Relaxed point defects in K2MoNb2O6 (Amm2)

Each is one defect in a periodic cell, named by the atoms that it adds and removes. Nearby atoms may have rearranged, and its site needn't be the most stable one. Unless it was free, the lattice is the bulk crystal's, which may come from another functional.

One interstitial H atom (HK16Mo8Nb16O48, atomic moments summing to 1 μB), loosely relaxed in r2SCAN:
89
Lattice="6.5867 -8.7552 0 -6.5867 -8.7552 0 6.5867 0 -10.1194" pbc="T T T"
O 5.294 -16.001 -9.331
O 5.318 -13.106 -9.323
O 7.858 -13.105 -9.323
O 1.28 -10.194 -9.313
O 5.317 -10.185 -9.288
O 7.86 -10.183 -9.288
O 5.317 -7.32 -9.293
O 7.858 -7.318 -9.293
O 1.293 -7.244 -9.331
O 5.318 -4.392 -9.316
O 7.858 -4.391 -9.317
O 5.309 -1.444 -9.311
Nb 6.588 -14.548 -8.461
Nb 6.588 -11.663 -8.452
Mo 6.588 -8.755 -8.461
Mo 0.001 -8.621 -8.537
Nb 6.588 -5.849 -8.45
Nb 6.589 -2.975 -8.448
H 0.004 -10.202 -7.615
K 3.277 -10.22 -7.596
K 9.9 -10.219 -7.595
K 3.291 -7.292 -7.623
K 9.884 -7.291 -7.622
O 5.321 -14.562 -6.759
O 5.319 -11.69 -6.759
O 7.856 -11.688 -6.759
O 5.319 -8.76 -6.789
O 7.856 -8.759 -6.789
O -1.276 -8.735 -6.769
O 1.281 -8.735 -6.765
O 1.269 -5.805 -6.76
O 5.32 -5.833 -6.754
O 7.856 -5.831 -6.754
O 1.281 -11.752 -6.727
O 5.309 -2.997 -6.728
Mo 6.588 -13.128 -5.929
Nb 0.002 -10.237 -5.875
Nb 6.588 -10.21 -5.921
Nb 0.002 -7.296 -5.93
Nb 6.588 -7.313 -5.92
Mo 6.588 -4.404 -5.917
K 3.298 -14.604 -5.083
K 3.307 -11.678 -5.063
K 3.292 -5.851 -5.084
K 3.285 -2.924 -5.065
O 1.269 -13.141 -4.254
O 5.322 -13.134 -4.255
O 1.268 -4.378 -4.255
O 5.319 -4.387 -4.253
O -1.273 -10.2 -4.216
O 1.276 -10.198 -4.216
O 5.32 -10.196 -4.228
O 7.857 -10.194 -4.228
O -1.266 -7.319 -4.232
O 1.267 -7.317 -4.231
O 5.319 -7.322 -4.23
O 7.856 -7.32 -4.229
Nb 0.001 -11.683 -3.381
Nb 6.588 -11.678 -3.39
Mo 0.001 -8.754 -3.395
Mo 6.588 -8.757 -3.401
Nb 0.001 -5.833 -3.396
Nb 6.588 -5.832 -3.395
K -3.298 -10.21 -2.544
K 3.302 -10.21 -2.542
K -3.293 -7.288 -2.547
K 3.296 -7.288 -2.547
O 1.274 -14.55 -1.714
O -1.272 -11.684 -1.699
O 1.273 -11.682 -1.699
O 5.321 -11.694 -1.697
O -5.322 -8.75 -1.733
O -1.267 -8.75 -1.727
O 5.324 -8.752 -1.732
O 1.269 -8.749 -1.728
O -1.267 -5.816 -1.704
O 1.269 -5.814 -1.704
O 5.314 -5.796 -1.713
O 1.267 -2.937 -1.697
Nb 0.001 -16.027 -0.887
Mo 0.001 -13.114 -0.876
Nb 0.001 -10.201 -0.861
Nb 0.001 -7.298 -0.865
Mo 0.001 -4.382 -0.873
Nb 0.001 -1.446 -0.859
K -3.291 -11.653 -0.017
K 3.294 -11.654 -0.016
K -3.287 -5.812 -0.033
K 3.289 -5.812 -0.034

One interstitial H atom (HK36Mo18Nb36O108, charge +1), loosely relaxed in r2SCAN:
199
Lattice="0 -13.1328 7.5896 0 13.1328 7.5896 -13.1733 8.7552 0" pbc="T T T"
O -1.274 1.425 0.814
O -7.852 4.377 0.827
O -5.318 4.377 0.826
O -11.911 7.31 0.847
Mo 0.001 -0.05 1.654
Nb -6.585 2.92 1.689
Nb -6.585 5.832 1.688
K -3.317 -1.476 2.531
K -3.306 1.458 2.533
K -9.856 7.277 2.534
H -13.167 10.164 2.5
K -9.867 10.211 2.529
O -1.264 -2.942 3.384
O -7.851 -0.001 3.356
O -5.317 -0.002 3.356
O -1.271 -0.037 3.363
O -11.906 2.939 3.381
O -7.853 2.939 3.381
O -5.315 2.938 3.38
O -1.265 2.955 3.391
O -11.909 5.813 3.384
O -7.854 5.812 3.381
O -5.317 5.814 3.381
O -1.265 5.817 3.385
O -11.9 8.716 3.364
O -7.855 8.753 3.356
O -5.321 8.754 3.356
O -11.905 11.711 3.391
Mo 0 -4.383 4.215
Nb -6.585 -1.458 4.218
Nb 0 -1.472 4.233
Nb -6.584 1.455 4.217
Mo -6.585 4.376 4.213
Mo 0.001 4.386 4.217
Nb -6.587 7.298 4.219
Nb 0 7.302 4.223
Nb -6.589 10.21 4.217
Nb -13.172 10.211 4.283
K -3.304 -5.842 5.059
K -3.306 -2.919 5.069
K -9.869 2.915 5.061
K -3.313 2.921 5.068
K -9.867 5.836 5.068
K -3.305 5.843 5.066
K -9.859 11.675 5.068
K -9.867 14.601 5.063
O -1.266 -7.319 5.908
O -7.854 -4.379 5.886
O -5.319 -4.379 5.886
O -1.265 -4.381 5.886
O -11.908 -1.437 5.906
O -7.854 -1.439 5.909
O -5.317 -1.439 5.911
O -1.265 -1.443 5.915
O -11.907 1.437 5.908
O -7.854 1.437 5.909
O -5.316 1.436 5.91
O -1.268 1.44 5.921
O -11.909 4.374 5.886
O -7.852 4.376 5.885
O -5.319 4.377 5.887
O -1.262 4.381 5.884
O -11.909 7.311 5.916
O -7.856 7.316 5.91
O -5.318 7.317 5.911
O -1.266 7.32 5.913
O -11.904 10.194 5.922
O -7.857 10.192 5.911
O -5.319 10.192 5.909
O -1.267 10.193 5.909
O -11.909 13.137 5.884
O -7.854 13.133 5.886
O -5.32 13.132 5.885
O -11.905 16.076 5.913
Mo 0 -8.748 6.734
Nb -6.586 -5.835 6.748
Nb 0 -5.836 6.746
Nb -6.587 -2.923 6.747
Mo -6.585 -0.001 6.742
Nb -6.586 2.92 6.748
Nb -6.587 5.833 6.747
Nb 0.001 5.84 6.748
Mo -6.587 8.754 6.742
Mo 0.001 8.754 6.742
Nb -6.587 11.676 6.748
Nb -6.586 14.588 6.747
Nb -0.001 -2.927 6.754
Mo 0 -0.005 6.755
Nb 0.001 2.931 6.761
K -3.314 -10.216 7.584
K -3.309 -7.287 7.59
K -9.858 -1.456 7.584
K -3.306 -1.464 7.597
K -9.864 1.469 7.59
K -3.308 1.462 7.6
K -9.868 7.288 7.595
K -3.304 7.291 7.595
K -9.864 10.214 7.603
K -3.309 10.21 7.586
K -9.868 16.046 7.595
K -9.864 18.969 7.586
O -1.267 -8.745 8.411
O -7.855 -5.817 8.44
O -5.318 -5.816 8.441
O -1.266 -5.813 8.442
O -11.898 -2.952 8.401
O -7.857 -2.941 8.439
O -5.319 -2.941 8.44
O -1.267 -2.941 8.443
O -11.906 0.01 8.411
O -7.854 0 8.415
O -5.32 -0.001 8.416
O -1.265 -0.003 8.416
O -11.908 2.942 8.442
O -7.855 2.94 8.44
O -5.318 2.939 8.441
O -1.265 2.942 8.443
O -11.908 5.814 8.443
O -7.855 5.814 8.44
O -5.318 5.814 8.44
O -1.264 5.815 8.44
O -11.909 8.751 8.416
O -7.853 8.753 8.416
O -5.32 8.754 8.415
O -1.265 8.753 8.416
O -11.906 11.697 8.443
O -7.855 11.694 8.44
O -5.317 11.693 8.439
O -1.262 11.688 8.437
O -11.907 14.571 8.44
O -7.854 14.57 8.44
O -5.316 14.569 8.44
O -11.907 17.509 8.415
Nb 0.001 -10.155 9.246
Nb 0 -7.282 9.28
Mo -6.588 -4.378 9.272
Mo -0.001 -4.375 9.274
Nb -6.588 -1.457 9.278
Nb 0 -1.459 9.281
Nb -6.587 1.455 9.277
Nb 0.001 1.454 9.278
Mo -6.586 4.377 9.272
Mo 0.001 4.38 9.275
Nb -6.586 7.298 9.278
Nb 0.001 7.295 9.278
Nb -6.587 10.21 9.277
Nb 0 10.194 9.276
Mo -6.585 13.132 9.272
K -3.305 -5.838 10.125
K -3.305 -2.917 10.125
K -9.868 2.919 10.122
K -3.304 2.917 10.126
K -9.87 5.839 10.124
K -3.303 5.837 10.12
K -9.868 11.674 10.126
K -9.868 14.594 10.123
O -1.264 -4.378 10.946
O -11.91 4.377 10.946
O -7.853 4.377 10.945
O -5.32 4.377 10.945
O -1.263 4.379 10.943
O -11.908 13.134 10.943
O -7.858 -1.439 10.969
O -5.32 -1.439 10.97
O -1.267 -1.437 10.97
O -11.908 1.441 10.974
O -7.856 1.437 10.969
O -5.319 1.436 10.969
O -1.265 1.438 10.967
O -11.907 7.317 10.97
O -7.855 7.316 10.97
O -5.318 7.316 10.97
O -1.265 7.317 10.97
O -11.907 10.192 10.968
O -7.855 10.192 10.97
O -5.318 10.19 10.97
Nb -0.001 -2.921 11.803
Mo -6.588 -0.001 11.801
Mo 0 0 11.798
Nb -6.587 2.92 11.808
Nb 0.001 2.922 11.8
Nb -6.586 5.833 11.807
Nb 0.001 5.836 11.804
Mo -6.586 8.754 11.802
K -3.307 -1.461 12.65
K -3.306 1.46 12.647
K -9.867 7.292 12.647
K -9.867 10.214 12.65
O -1.263 0.001 13.471
O -7.855 2.94 13.501
O -5.318 2.939 13.499
O -1.265 2.941 13.495
O -11.907 5.815 13.498
O -7.855 5.814 13.5
O -5.317 5.814 13.499
O -11.911 8.755 13.471
Nb 0 -1.467 14.322
Nb 0 1.461 14.316
Mo -6.586 4.377 14.332

One interstitial H atom (HK36Mo18Nb36O108, charge -1), relaxed in r2SCAN:
199
Lattice="0 -13.1328 7.5896 0 13.1328 7.5896 -13.1733 8.7552 0" pbc="T T T"
O -1.292 1.446 0.835
O -7.854 4.383 0.827
O -5.317 4.373 0.82
O -11.925 7.323 0.863
Mo -0.043 0 1.676
Nb -6.591 2.923 1.686
Nb -0.014 2.92 1.687
Nb -6.573 5.835 1.687
K -3.305 -1.467 2.535
K -3.309 1.463 2.524
K -9.88 7.349 2.61
K -9.88 10.165 2.611
O -7.864 -0.004 3.349
O -1.318 0 3.349
O -11.99 8.755 3.326
O -7.771 8.756 3.326
O -5.269 8.755 3.349
O -1.294 -2.952 3.372
O -5.328 0.001 3.358
O -11.905 2.944 3.381
O -7.858 2.946 3.379
O -5.321 2.933 3.376
O -1.293 2.95 3.371
O -11.929 5.823 3.385
O -7.832 5.825 3.383
O -5.293 5.805 3.372
O -1.266 5.822 3.377
O -11.929 11.686 3.384
Mo -0.015 -4.378 4.212
Nb -6.597 -1.457 4.216
Nb -0.042 -1.456 4.216
Nb -13.168 1.455 4.216
Nb -6.597 1.456 4.216
Nb -0.042 1.455 4.216
Mo -6.575 4.379 4.211
Mo -0.012 4.376 4.211
Nb -6.545 7.301 4.216
Nb -6.546 10.211 4.215
H -9.88 8.756 5.021
K -3.297 -5.847 5.06
K -3.309 -2.922 5.063
K -3.305 2.913 5.052
K -9.881 2.982 5.07
K -3.282 5.84 5.055
K -9.88 5.939 5.063
K -9.88 11.57 5.065
K -9.879 14.526 5.068
O -1.266 -7.32 5.907
O -7.857 -4.379 5.885
O -5.321 -4.379 5.879
O -1.289 -4.394 5.884
O -11.899 -1.44 5.914
O -7.865 -1.44 5.914
O -5.325 -1.435 5.905
O -1.321 -1.442 5.91
O -11.899 1.444 5.908
O -7.865 1.445 5.908
O -5.327 1.437 5.908
O -1.321 1.442 5.911
O -11.925 4.392 5.882
O -7.837 4.394 5.883
O -5.301 4.364 5.884
O -1.286 4.391 5.884
O -11.991 7.299 5.92
O -7.77 7.3 5.92
O -5.266 7.314 5.911
O -1.259 7.318 5.908
O -11.99 10.21 5.921
O -7.77 10.211 5.92
O -5.266 10.198 5.91
O -1.262 10.19 5.905
O -11.923 13.116 5.883
O -7.836 13.118 5.882
O -5.299 13.149 5.884
O -11.895 16.065 5.908
Nb -6.584 -5.834 6.748
Nb -0.001 -5.832 6.747
Nb -6.586 -2.922 6.748
Nb -0.041 -2.924 6.746
Mo -13.169 -0.001 6.74
Mo -6.596 0 6.74
Mo -0.048 0 6.74
Nb -6.589 2.925 6.747
Nb -0.041 2.923 6.748
Nb -6.546 5.832 6.747
Mo -6.54 8.755 6.74
Nb -6.546 11.679 6.747
Nb -0.001 11.677 6.748
Nb -13.171 14.585 6.747
Nb -6.587 14.587 6.747
Mo -13.164 17.51 6.74
K -9.88 7.341 7.498
K -9.88 10.172 7.501
K -3.297 -10.216 7.585
K -3.29 -7.298 7.585
K -9.881 -1.504 7.645
K -3.306 -1.453 7.594
K -9.881 1.446 7.584
K -3.309 1.47 7.596
K -3.276 7.287 7.596
K -3.281 10.207 7.594
K -9.879 16.062 7.583
K -9.879 19.015 7.646
O -1.27 -8.751 8.409
O -5.295 -5.824 8.425
O -1.267 -5.821 8.44
O -5.297 -2.931 8.425
O -11.907 -0.006 8.416
O -7.856 -0.004 8.418
O -5.322 0.006 8.409
O -1.294 0.001 8.429
O -11.901 2.94 8.437
O -7.86 2.942 8.439
O -5.32 2.937 8.442
O -11.922 5.823 8.424
O -7.838 5.824 8.425
O -1.266 5.818 8.442
O -1.264 8.749 8.409
O -11.933 8.755 8.4
O -7.827 8.755 8.4
O -5.293 8.755 8.429
O -11.922 11.686 8.427
O -7.839 11.687 8.424
O -1.29 11.687 8.426
O -11.899 14.568 8.439
O -7.86 14.57 8.438
O -5.32 14.575 8.44
O -11.903 17.514 8.417
O -7.834 -5.809 8.452
O -11.925 -2.946 8.452
O -7.836 -2.946 8.453
O -1.288 -2.947 8.451
O -1.289 2.947 8.452
O -5.298 5.808 8.451
O -5.3 11.702 8.45
Mo -6.543 -4.378 9.265
Mo -0.001 -4.378 9.269
Nb -6.575 -1.457 9.277
Nb -0.012 -1.457 9.275
Nb -13.17 1.454 9.275
Nb -6.591 1.456 9.277
Nb -0.013 1.457 9.275
Mo -6.585 4.378 9.27
Mo -0.002 4.377 9.27
Nb -6.573 7.298 9.275
Nb -6.576 10.212 9.274
Nb -0.012 10.211 9.277
Mo -6.587 13.132 9.269
Nb -13.169 16.055 9.277
K -3.278 -5.842 10.114
K -3.282 -2.909 10.127
K -9.88 2.916 10.134
K -3.297 2.917 10.128
K -3.29 5.835 10.125
K -9.879 5.865 10.057
K -9.881 11.644 10.061
K -9.881 14.595 10.136
O -1.26 -4.379 10.948
O -11.897 4.382 10.939
O -7.86 4.382 10.94
O -5.322 4.377 10.947
O -1.265 4.378 10.947
O -11.9 13.128 10.94
O -7.831 -1.445 10.974
O -5.293 -1.426 10.962
O -1.267 -1.439 10.976
O -11.902 1.431 10.968
O -7.856 1.433 10.971
O -5.316 1.445 10.967
O -1.271 1.44 10.975
O -11.902 7.319 10.962
O -7.856 7.318 10.962
O -5.316 7.315 10.975
O -1.271 7.31 10.966
O -11.904 10.191 10.963
O -7.859 10.191 10.962
O -5.32 10.195 10.974
Mo -6.573 0 11.801
Nb -13.163 2.921 11.805
Nb -6.592 2.922 11.806
Nb -13.164 5.834 11.805
Nb -6.593 5.834 11.805
Mo -13.17 8.756 11.799
Mo -6.59 8.755 11.799
Nb -13.167 11.676 11.805
K -3.29 1.469 12.649
K -9.879 7.278 12.641
K -9.881 10.227 12.646
K -3.279 -1.455 12.656
O -1.265 0.001 13.469
O -7.861 2.934 13.496
O -5.321 2.941 13.497
O -1.267 2.942 13.495
O -11.896 5.818 13.504
O -7.861 5.817 13.504
O -5.32 5.812 13.495
O -11.903 8.755 13.475
Nb -0.003 1.456 14.337
Mo -6.591 4.378 14.33
